Relaxed structures from a DFT study of Br in place of one Ta atom 4.2 Å below the Si-terminated TaSi2(10-12) surface

They can include metastable forms, forms that only their symmetry keeps from distorting, and reference structures, such as a clean host or a free molecule. Many lattices were held, and may come from another functional. Learned potentials proposed many of the starting structures, and made any amorphous part.

A slab (1 Br, 52 Si and 23 Ta atoms), relaxed in rev-vdW-DF2 with the first 24 atoms held:
76
Lattice="9.6002 0 0 0 10.607 0 0 0 23.9" pbc="T T F"
Si 1.147 6.573 5.538
Si 5.947 6.573 5.538
Si 3.547 10.157 5.5
Si 8.347 10.157 5.5
Si 2.4 2.47 5.988
Si 7.2 2.47 5.988
Si 3.654 5.536 6.361
Si 8.454 5.536 6.361
Ta 1.2 9.047 6.38
Ta 6 9.047 6.38
Ta 0 1.433 6.81
Ta 4.8 1.433 6.81
Ta 1.2 4.425 7.24
Ta 6 4.425 7.24
Si 3.654 7.937 7.259
Si 8.454 7.937 7.259
Si 2.4 0.395 7.632
Si 7.2 0.395 7.632
Si 3.547 3.315 8.12
Si 8.347 3.315 8.12
Si 1.147 6.899 8.082
Si 5.947 6.899 8.082
Si 0 9.819 8.569
Si 4.8 9.819 8.569
Si 1.253 2.267 8.935
Si 6.057 2.264 8.92
Ta 3.589 5.794 8.979
Ta 8.397 5.793 8.992
Ta 2.396 8.764 9.412
Ta 7.192 8.778 9.408
Ta 3.6 1.161 9.821
Ta 8.398 1.153 9.82
Si 1.25 4.676 9.82
Si 6.055 4.669 9.829
Si 4.8 7.754 10.232
Si 0.006 7.763 10.263
Si 1.141 0.042 10.709
Si 5.933 0.051 10.702
Si 3.549 3.65 10.65
Si 8.326 3.656 10.687
Si 7.155 6.587 11.143
Si 2.374 6.609 11.161
Ta 6.015 2.547 11.521
Ta 1.198 2.557 11.564
Si 3.639 9.632 11.551
Si 8.429 9.625 11.561
Ta 0.001 5.553 11.933
Ta 4.791 5.545 11.954
Si 3.674 1.419 12.408
Si 8.478 1.448 12.413
Ta 5.979 8.519 12.459
Ta 1.134 8.525 12.556
Si 2.428 4.49 12.759
Si 7.259 4.47 12.948
Si 1.133 0.454 13.22
Si 5.946 0.414 13.258
Si 3.478 7.416 13.342
Si 8.213 7.328 13.351
Si 4.798 3.266 13.722
Si 9.528 3.507 13.771
Ta 3.585 9.919 14.108
Ta 8.362 9.905 14.097
Si 1.286 6.28 14.169
Si 6.013 6.337 14.163
Ta 2.414 2.289 14.48
Ta 7.215 2.271 14.479
Ta 3.678 5.243 14.89
Si 6.014 9.268 15.179
Si 1.237 9.668 15.274
Si 4.916 1.213 15.374
Si 0.055 1.296 15.355
Si 9.475 7.768 15.381
Si 5.97 4.198 15.648
Si 4.277 7.689 15.648
Si 1.388 4.29 15.69
Br 0.079 4.61 17.501

A slab (1 Br, 52 Si and 23 Ta atoms), relaxed in rev-vdW-DF2 with the first 24 atoms held:
76
Lattice="9.6002 0 0 0 10.607 0 0 0 23.9" pbc="T T F"
Si 1.147 6.573 5.538
Si 5.947 6.573 5.538
Si 3.547 10.157 5.5
Si 8.347 10.157 5.5
Si 2.4 2.47 5.988
Si 7.2 2.47 5.988
Si 3.654 5.536 6.361
Si 8.454 5.536 6.361
Ta 1.2 9.047 6.38
Ta 6 9.047 6.38
Ta 0 1.433 6.81
Ta 4.8 1.433 6.81
Ta 1.2 4.425 7.24
Ta 6 4.425 7.24
Si 3.654 7.937 7.259
Si 8.454 7.937 7.259
Si 2.4 0.395 7.632
Si 7.2 0.395 7.632
Si 3.547 3.315 8.12
Si 8.347 3.315 8.12
Si 1.147 6.899 8.082
Si 5.947 6.899 8.082
Si 0 9.819 8.569
Si 4.8 9.819 8.569
Si 1.251 2.263 8.933
Si 6.051 2.261 8.919
Ta 3.589 5.786 8.978
Ta 8.389 5.788 8.968
Ta 2.385 8.775 9.41
Ta 7.189 8.765 9.406
Ta 3.608 1.168 9.834
Ta 8.394 1.16 9.845
Si 1.242 4.675 9.821
Si 6.048 4.674 9.821
Si 4.794 7.746 10.214
Si 9.58 7.742 10.222
Si 5.94 0.047 10.72
Si 1.107 0.052 10.703
Si 8.328 3.638 10.712
Si 3.536 3.653 10.692
Si 2.372 6.567 11.142
Si 7.19 6.553 11.167
Ta 5.979 2.535 11.493
Ta 1.172 2.548 11.562
Si 3.665 9.633 11.552
Si 8.444 9.649 11.562
Ta 4.804 5.565 11.942
Ta 0.011 5.545 11.964
Si 3.654 1.435 12.424
Ta 1.181 8.512 12.404
Ta 5.972 8.522 12.392
Si 8.281 1.494 12.571
Si 2.395 4.496 12.795
Si 7.17 4.487 12.821
Si 1.158 0.384 13.221
Si 3.515 7.395 13.257
Si 8.331 7.39 13.307
Si 6.115 0.457 13.39
Si 9.563 3.267 13.804
Si 4.927 3.212 13.852
Ta 3.526 9.854 14.119
Ta 8.411 9.856 14.139
Si 5.996 6.445 14.21
Si 1.203 6.383 14.288
Ta 2.407 2.31 14.468
Ta 3.649 5.218 14.904
Ta 8.409 5.271 14.941
Si 5.99 8.957 14.996
Si 1.209 8.922 15.053
Si 4.753 1.199 15.277
Si 0.48 0.845 15.467
Si 1.184 4.334 15.731
Si 3.834 7.675 15.661
Si 8.817 7.655 15.723
Si 6.032 4.607 15.793
Br 5.698 1.49 17.321

A slab (1 Br, 52 Si and 23 Ta atoms), relaxed in rev-vdW-DF2 with the first 24 atoms held:
76
Lattice="9.6002 0 0 0 10.607 0 0 0 23.9" pbc="T T F"
Si 1.147 6.573 5.538
Si 5.947 6.573 5.538
Si 3.547 10.157 5.5
Si 8.347 10.157 5.5
Si 2.4 2.47 5.988
Si 7.2 2.47 5.988
Si 3.654 5.536 6.361
Si 8.454 5.536 6.361
Ta 1.2 9.047 6.38
Ta 6 9.047 6.38
Ta 0 1.433 6.81
Ta 4.8 1.433 6.81
Ta 1.2 4.425 7.24
Ta 6 4.425 7.24
Si 3.654 7.937 7.259
Si 8.454 7.937 7.259
Si 2.4 0.395 7.632
Si 7.2 0.395 7.632
Si 3.547 3.315 8.12
Si 8.347 3.315 8.12
Si 1.147 6.899 8.082
Si 5.947 6.899 8.082
Si 0 9.819 8.569
Si 4.8 9.819 8.569
Si 1.251 2.261 8.929
Si 6.05 2.259 8.921
Ta 3.588 5.789 8.978
Ta 8.391 5.789 8.97
Ta 2.386 8.774 9.405
Ta 7.194 8.765 9.406
Ta 3.603 1.163 9.821
Si 1.246 4.671 9.821
Si 6.047 4.671 9.82
Ta 8.395 1.16 9.86
Si 4.793 7.751 10.211
Si 9.586 7.751 10.232
Si 1.121 0.044 10.711
Si 5.937 0.045 10.727
Si 3.542 3.647 10.688
Si 8.329 3.642 10.709
Si 2.364 6.585 11.147
Si 7.191 6.551 11.166
Ta 1.171 2.546 11.55
Ta 5.982 2.535 11.496
Si 3.658 9.646 11.547
Si 8.442 9.641 11.568
Ta 4.799 5.57 11.938
Ta 0.014 5.542 11.959
Si 3.663 1.433 12.406
Ta 1.174 8.53 12.44
Ta 5.981 8.519 12.394
Si 8.282 1.481 12.57
Si 2.408 4.506 12.774
Si 7.156 4.489 12.825
Si 3.53 7.405 13.246
Si 1.098 0.416 13.255
Si 8.339 7.38 13.308
Si 6.071 0.434 13.374
Si 0.001 3.318 13.749
Si 4.943 3.195 13.855
Ta 3.566 9.867 14.108
Si 5.993 6.414 14.224
Ta 8.37 9.845 14.165
Si 1.206 6.332 14.276
Ta 2.451 2.327 14.455
Ta 3.648 5.207 14.889
Ta 8.41 5.255 14.944
Si 5.959 8.856 14.997
Si 1.238 8.857 15.119
Si 4.805 1.211 15.33
Si 0.989 0.594 15.651
Si 1.171 4.296 15.744
Si 8.765 7.646 15.728
Si 3.753 7.681 15.656
Si 6.03 4.529 15.77
Br 8.236 0.811 16.379

A slab (1 Br, 52 Si and 23 Ta atoms), relaxed in rev-vdW-DF2 with the first 24 atoms held:
76
Lattice="9.6002 0 0 0 10.607 0 0 0 23.9" pbc="T T F"
Si 1.147 6.573 5.538
Si 5.947 6.573 5.538
Si 3.547 10.157 5.5
Si 8.347 10.157 5.5
Si 2.4 2.47 5.988
Si 7.2 2.47 5.988
Si 3.654 5.536 6.361
Si 8.454 5.536 6.361
Ta 1.2 9.047 6.38
Ta 6 9.047 6.38
Ta 0 1.433 6.81
Ta 4.8 1.433 6.81
Ta 1.2 4.425 7.24
Ta 6 4.425 7.24
Si 3.654 7.937 7.259
Si 8.454 7.937 7.259
Si 2.4 0.395 7.632
Si 7.2 0.395 7.632
Si 3.547 3.315 8.12
Si 8.347 3.315 8.12
Si 1.147 6.899 8.082
Si 5.947 6.899 8.082
Si 0 9.819 8.569
Si 4.8 9.819 8.569
Si 1.252 2.269 8.934
Si 6.053 2.26 8.944
Ta 3.59 5.786 8.963
Ta 8.388 5.785 8.988
Ta 2.393 8.77 9.408
Ta 7.207 8.764 9.38
Ta 3.6 1.16 9.845
Ta 8.404 1.169 9.825
Si 1.243 4.671 9.818
Si 6.037 4.684 9.836
Si 9.583 7.766 10.203
Si 4.853 7.734 10.298
Si 5.943 0.009 10.69
Si 1.125 0.052 10.732
Si 3.544 3.668 10.705
Si 8.335 3.655 10.678
Si 2.382 6.582 11.117
Si 7.123 6.689 11.109
Si 3.668 9.649 11.542
Ta 1.199 2.546 11.555
Ta 6.003 2.545 11.584
Si 8.386 9.633 11.577
Ta 9.579 5.562 11.95
Ta 4.788 5.603 12.01
Si 3.638 1.426 12.444
Si 8.477 1.42 12.421
Ta 1.173 8.522 12.396
Si 2.335 4.527 12.796
Si 7.183 4.545 12.779
Si 5.949 0.379 13.117
Si 1.197 0.344 13.344
Si 8.436 7.439 13.259
Si 3.178 7.269 13.401
Br 5.667 8.084 13.36
Si 4.787 3.305 13.766
Si 9.57 3.262 13.819
Ta 3.606 9.819 14.152
Ta 8.427 9.919 14.199
Si 1.08 6.411 14.399
Ta 2.382 2.313 14.502
Ta 7.189 2.265 14.501
Si 5.916 5.917 14.556
Ta 8.364 5.238 14.941
Ta 3.509 5.204 14.99
Si 1.169 8.86 15.083
Si 0.115 1.257 15.365
Si 6.105 10.377 15.401
Si 4.678 1.626 15.61
Si 8.542 7.687 15.679
Si 1.108 4.311 15.765
Si 3.409 7.709 15.801
Si 5.85 3.965 15.99

A slab (1 Br, 52 Si and 23 Ta atoms), relaxed in rev-vdW-DF2 with the first 24 atoms held:
76
Lattice="9.6002 0 0 0 10.607 0 0 0 23.9" pbc="T T F"
Si 1.147 6.573 5.538
Si 5.947 6.573 5.538
Si 3.547 10.157 5.5
Si 8.347 10.157 5.5
Si 2.4 2.47 5.988
Si 7.2 2.47 5.988
Si 3.654 5.536 6.361
Si 8.454 5.536 6.361
Ta 1.2 9.047 6.38
Ta 6 9.047 6.38
Ta 0 1.433 6.81
Ta 4.8 1.433 6.81
Ta 1.2 4.425 7.24
Ta 6 4.425 7.24
Si 3.654 7.937 7.259
Si 8.454 7.937 7.259
Si 2.4 0.395 7.632
Si 7.2 0.395 7.632
Si 3.547 3.315 8.12
Si 8.347 3.315 8.12
Si 1.147 6.899 8.082
Si 5.947 6.899 8.082
Si 0 9.819 8.569
Si 4.8 9.819 8.569
Si 6.045 2.249 8.947
Si 1.252 2.266 8.925
Ta 3.595 5.787 8.963
Ta 8.378 5.79 8.978
Ta 2.398 8.768 9.421
Ta 7.193 8.776 9.389
Ta 3.601 1.154 9.823
Ta 8.415 1.175 9.816
Si 1.229 4.671 9.819
Si 6.069 4.666 9.827
Si 9.564 7.759 10.222
Si 4.879 7.723 10.367
Si 1.122 0.059 10.711
Si 3.532 3.647 10.663
Si 8.347 3.662 10.675
Si 5.951 0.011 10.758
Si 2.366 6.568 11.118
Si 7.093 6.721 11.16
Ta 1.191 2.555 11.527
Ta 6.013 2.504 11.566
Si 3.676 9.639 11.556
Si 8.415 9.65 11.567
Ta 4.781 5.5 11.938
Ta 9.55 5.583 11.987
Si 3.658 1.449 12.406
Si 8.445 1.423 12.427
Ta 1.184 8.53 12.39
Si 2.361 4.505 12.789
Si 7.191 4.488 12.77
Si 3.482 7.463 13.162
Si 1.137 0.377 13.267
Si 8.241 7.472 13.319
Si 5.984 0.196 13.355
Si 4.793 3.285 13.75
Si 0.019 3.247 13.822
Ta 3.485 9.961 14.098
Si 1.27 6.438 14.172
Si 6.086 6.419 14.179
Ta 8.409 9.904 14.154
Ta 2.412 2.292 14.509
Ta 7.17 2.318 14.477
Ta 3.681 5.376 14.841
Ta 8.465 5.245 14.889
Si 1.207 9 15.084
Si 0.095 1.187 15.339
Si 4.822 1.323 15.305
Si 4.408 7.905 15.331
Si 6.052 4.372 15.606
Si 8.997 7.627 15.741
Si 1.251 4.432 15.767
Br 7.224 9.223 16.493
Si 3.37 3.544 16.634

A slab (1 Br, 52 Si and 23 Ta atoms), relaxed in rev-vdW-DF2 with the first 24 atoms held:
76
Lattice="9.6002 0 0 0 10.607 0 0 0 23.9" pbc="T T F"
Si 1.147 6.573 5.538
Si 5.947 6.573 5.538
Si 3.547 10.157 5.5
Si 8.347 10.157 5.5
Si 2.4 2.47 5.988
Si 7.2 2.47 5.988
Si 3.654 5.536 6.361
Si 8.454 5.536 6.361
Ta 1.2 9.047 6.38
Ta 6 9.047 6.38
Ta 0 1.433 6.81
Ta 4.8 1.433 6.81
Ta 1.2 4.425 7.24
Ta 6 4.425 7.24
Si 3.654 7.937 7.259
Si 8.454 7.937 7.259
Si 2.4 0.395 7.632
Si 7.2 0.395 7.632
Si 3.547 3.315 8.12
Si 8.347 3.315 8.12
Si 1.147 6.899 8.082
Si 5.947 6.899 8.082
Si 0 9.819 8.569
Si 4.8 9.819 8.569
Si 6.048 2.25 8.927
Si 1.251 2.266 8.925
Ta 3.587 5.796 8.978
Ta 8.383 5.795 8.99
Ta 2.405 8.764 9.431
Ta 7.197 8.775 9.383
Ta 8.403 1.163 9.837
Si 1.237 4.68 9.804
Si 6.053 4.677 9.823
Ta 3.596 1.152 9.852
Si 9.584 7.775 10.241
Si 4.87 7.734 10.328
Si 3.534 3.645 10.641
Si 1.124 0.027 10.715
Si 5.927 0.002 10.722
Si 8.326 3.648 10.656
Si 2.366 6.61 11.149
Si 7.077 6.72 11.135
Ta 1.172 2.542 11.542
Ta 6.007 2.503 11.54
Si 3.675 9.63 11.586
Si 8.418 9.626 11.572
Ta 9.547 5.582 11.907
Ta 4.779 5.525 11.965
Si 3.609 1.413 12.45
Si 8.415 1.428 12.457
Ta 1.157 8.519 12.502
Si 2.358 4.492 12.723
Si 7.193 4.489 12.768
Si 5.993 0.339 13.243
Si 1.098 0.442 13.209
Si 8.251 7.447 13.249
Si 3.653 7.493 13.168
Si 4.732 3.333 13.57
Si 9.55 3.297 13.788
Si 1.159 6.205 14.087
Ta 8.341 9.884 14.139
Si 5.987 6.204 14.229
Ta 3.519 9.874 14.157
Ta 2.368 2.339 14.505
Ta 7.113 2.337 14.541
Ta 3.509 5.236 14.881
Ta 8.432 5.299 14.889
Br 5.965 8.661 15.318
Si 1.167 9.794 15.292
Si 4.961 0.949 15.425
Si 9.551 1.387 15.403
Si 2.576 7.669 15.392
Si 9.397 7.715 15.525
Si 1.13 4.344 15.743
Si 4.681 3.158 15.927
Si 6.282 4.836 16.191

A slab (1 Br, 52 Si and 23 Ta atoms), relaxed in rev-vdW-DF2 with the first 24 atoms held:
76
Lattice="9.6002 0 0 0 10.607 0 0 0 23.9" pbc="T T F"
Si 1.147 6.573 5.538
Si 5.947 6.573 5.538
Si 3.547 10.157 5.5
Si 8.347 10.157 5.5
Si 2.4 2.47 5.988
Si 7.2 2.47 5.988
Si 3.654 5.536 6.361
Si 8.454 5.536 6.361
Ta 1.2 9.047 6.38
Ta 6 9.047 6.38
Ta 0 1.433 6.81
Ta 4.8 1.433 6.81
Ta 1.2 4.425 7.24
Ta 6 4.425 7.24
Si 3.654 7.937 7.259
Si 8.454 7.937 7.259
Si 2.4 0.395 7.632
Si 7.2 0.395 7.632
Si 3.547 3.315 8.12
Si 8.347 3.315 8.12
Si 1.147 6.899 8.082
Si 5.947 6.899 8.082
Si 0 9.819 8.569
Si 4.8 9.819 8.569
Si 1.248 2.283 8.935
Si 6.013 2.208 9.043
Ta 3.592 5.801 8.973
Ta 8.386 5.786 8.987
Ta 2.403 8.776 9.425
Ta 7.203 8.767 9.4
Ta 3.562 1.151 9.801
Ta 8.452 1.152 9.798
Si 1.251 4.677 9.838
Si 6.051 4.63 9.878
Si 4.811 7.75 10.236
Si 9.592 7.767 10.218
Si 5.929 0.04 10.581
Si 1.145 0.053 10.734
Si 8.291 3.648 10.695
Si 3.58 3.676 10.684
Si 2.374 6.591 11.152
Si 7.168 6.61 11.156
Ta 1.218 2.576 11.556
Si 3.695 9.651 11.577
Si 8.415 9.653 11.57
Ta 4.79 5.629 11.999
Ta 9.592 5.587 11.978
Br 5.947 1.913 12.174
Si 3.462 1.355 12.427
Ta 1.17 8.523 12.42
Si 8.665 1.382 12.474
Ta 5.973 8.56 12.473
Si 7.142 4.543 12.79
Si 2.391 4.562 12.8
Si 3.517 7.442 13.332
Si 8.326 7.432 13.296
Si 1.19 0.341 13.439
Si 9.585 3.361 13.782
Si 4.797 3.516 13.878
Si 6.005 0.03 14.141
Ta 3.567 9.885 14.171
Ta 8.413 9.884 14.17
Si 1.172 6.448 14.304
Si 5.982 6.401 14.284
Ta 7.164 2.365 14.438
Ta 2.395 2.385 14.491
Ta 3.546 5.338 15.005
Ta 8.387 5.29 14.952
Si 1.197 8.879 15.08
Si 6.091 8.612 15.311
Si 0.039 1.372 15.359
Si 4.712 1.537 15.418
Si 1.141 4.379 15.744
Si 8.633 7.701 15.725
Si 5.983 4.429 15.816
Si 3.81 7.724 15.776

A slab (1 Br, 52 Si and 23 Ta atoms), relaxed in rev-vdW-DF2 with the first 24 atoms held:
76
Lattice="9.6002 0 0 0 10.607 0 0 0 23.9" pbc="T T F"
Si 1.147 6.573 5.538
Si 5.947 6.573 5.538
Si 3.547 10.157 5.5
Si 8.347 10.157 5.5
Si 2.4 2.47 5.988
Si 7.2 2.47 5.988
Si 3.654 5.536 6.361
Si 8.454 5.536 6.361
Ta 1.2 9.047 6.38
Ta 6 9.047 6.38
Ta 0 1.433 6.81
Ta 4.8 1.433 6.81
Ta 1.2 4.425 7.24
Ta 6 4.425 7.24
Si 3.654 7.937 7.259
Si 8.454 7.937 7.259
Si 2.4 0.395 7.632
Si 7.2 0.395 7.632
Si 3.547 3.315 8.12
Si 8.347 3.315 8.12
Si 1.147 6.899 8.082
Si 5.947 6.899 8.082
Si 0 9.819 8.569
Si 4.8 9.819 8.569
Si 1.25 2.261 8.944
Si 6.053 2.233 8.958
Ta 3.564 5.813 8.966
Ta 8.369 5.781 8.988
Ta 7.209 8.725 9.398
Ta 2.391 8.774 9.424
Ta 8.41 1.139 9.827
Si 1.181 4.685 9.831
Ta 3.606 1.185 9.862
Si 6.029 4.645 9.866
Si 4.814 7.735 10.22
Si 9.583 7.751 10.232
Si 6.038 0.033 10.623
Si 3.394 3.775 10.633
Si 1.097 0.041 10.739
Si 8.225 3.633 10.726
Si 2.351 6.581 11.162
Si 7.164 6.571 11.169
Si 3.691 9.609 11.55
Ta 1.159 2.569 11.579
Si 8.427 9.657 11.583
Br 5.291 2.13 11.885
Ta 9.57 5.545 12.007
Ta 4.783 5.619 12
Ta 1.171 8.526 12.42
Ta 5.965 8.554 12.43
Si 3.182 1.188 12.485
Si 8.412 1.486 12.481
Si 2.384 4.513 12.843
Si 7.102 4.43 12.862
Si 3.501 7.417 13.312
Si 8.318 7.418 13.294
Si 1.057 0.335 13.504
Si 5.998 0.171 13.827
Si 9.585 3.308 13.844
Si 4.865 3.368 14.158
Ta 3.541 9.859 14.171
Ta 8.383 9.862 14.184
Si 1.17 6.439 14.315
Si 5.992 6.397 14.287
Ta 2.37 2.347 14.569
Ta 7.208 2.344 14.66
Ta 3.573 5.316 14.982
Ta 8.388 5.279 14.973
Si 1.186 8.826 15.088
Si 6.042 8.713 15.154
Si 0.009 1.362 15.443
Si 4.722 1.337 15.453
Si 3.832 7.726 15.75
Si 8.614 7.701 15.718
Si 1.16 4.392 15.761
Si 6.02 4.514 15.925

A slab (1 Br, 52 Si and 23 Ta atoms), relaxed in rev-vdW-DF2 with the first 24 atoms held:
76
Lattice="9.6002 0 0 0 10.607 0 0 0 23.9" pbc="T T F"
Si 1.147 6.573 5.538
Si 5.947 6.573 5.538
Si 3.547 10.157 5.5
Si 8.347 10.157 5.5
Si 2.4 2.47 5.988
Si 7.2 2.47 5.988
Si 3.654 5.536 6.361
Si 8.454 5.536 6.361
Ta 1.2 9.047 6.38
Ta 6 9.047 6.38
Ta 0 1.433 6.81
Ta 4.8 1.433 6.81
Ta 1.2 4.425 7.24
Ta 6 4.425 7.24
Si 3.654 7.937 7.259
Si 8.454 7.937 7.259
Si 2.4 0.395 7.632
Si 7.2 0.395 7.632
Si 3.547 3.315 8.12
Si 8.347 3.315 8.12
Si 1.147 6.899 8.082
Si 5.947 6.899 8.082
Si 0 9.819 8.569
Si 4.8 9.819 8.569
Si 1.24 2.261 8.94
Ta 3.585 5.789 8.962
Ta 8.394 5.778 8.976
Si 5.999 2.217 9.089
Ta 2.387 8.765 9.408
Ta 7.185 8.776 9.407
Ta 3.568 1.146 9.83
Ta 8.416 1.143 9.831
Si 6.07 4.633 9.829
Si 1.229 4.656 9.821
Si 4.803 7.744 10.2
Si 9.588 7.757 10.208
Si 3.458 3.68 10.603
Si 1.13 0.043 10.736
Si 5.974 0.169 10.709
Si 8.285 3.64 10.681
Si 2.381 6.566 11.139
Si 7.186 6.602 11.115
Si 3.665 9.611 11.533
Ta 1.184 2.548 11.578
Si 8.436 9.641 11.559
Ta 0.037 5.562 11.963
Ta 4.804 5.566 11.961
Si 3.448 1.314 12.436
Ta 1.178 8.494 12.41
Ta 5.977 8.531 12.397
Si 8.46 1.405 12.458
Br 5.557 2.902 12.518
Si 2.438 4.464 12.84
Si 7.299 4.694 12.79
Si 3.524 7.393 13.263
Si 8.334 7.404 13.274
Si 1.122 0.328 13.383
Si 6.007 0.222 13.565
Si 9.571 3.272 13.818
Ta 3.549 9.837 14.112
Si 5.939 6.356 14.236
Ta 8.393 9.833 14.157
Si 1.206 6.418 14.29
Ta 2.351 2.291 14.559
Ta 7.179 2.265 14.585
Ta 3.575 5.287 14.989
Ta 8.42 5.261 14.966
Si 6.075 8.731 15.06
Si 1.212 8.854 15.063
Si 4.72 3.074 15.196
Si 0.014 1.296 15.381
Si 4.906 0.845 15.683
Si 1.152 4.375 15.727
Si 3.881 7.718 15.691
Si 8.721 7.682 15.69
Si 6.154 4.658 16.009
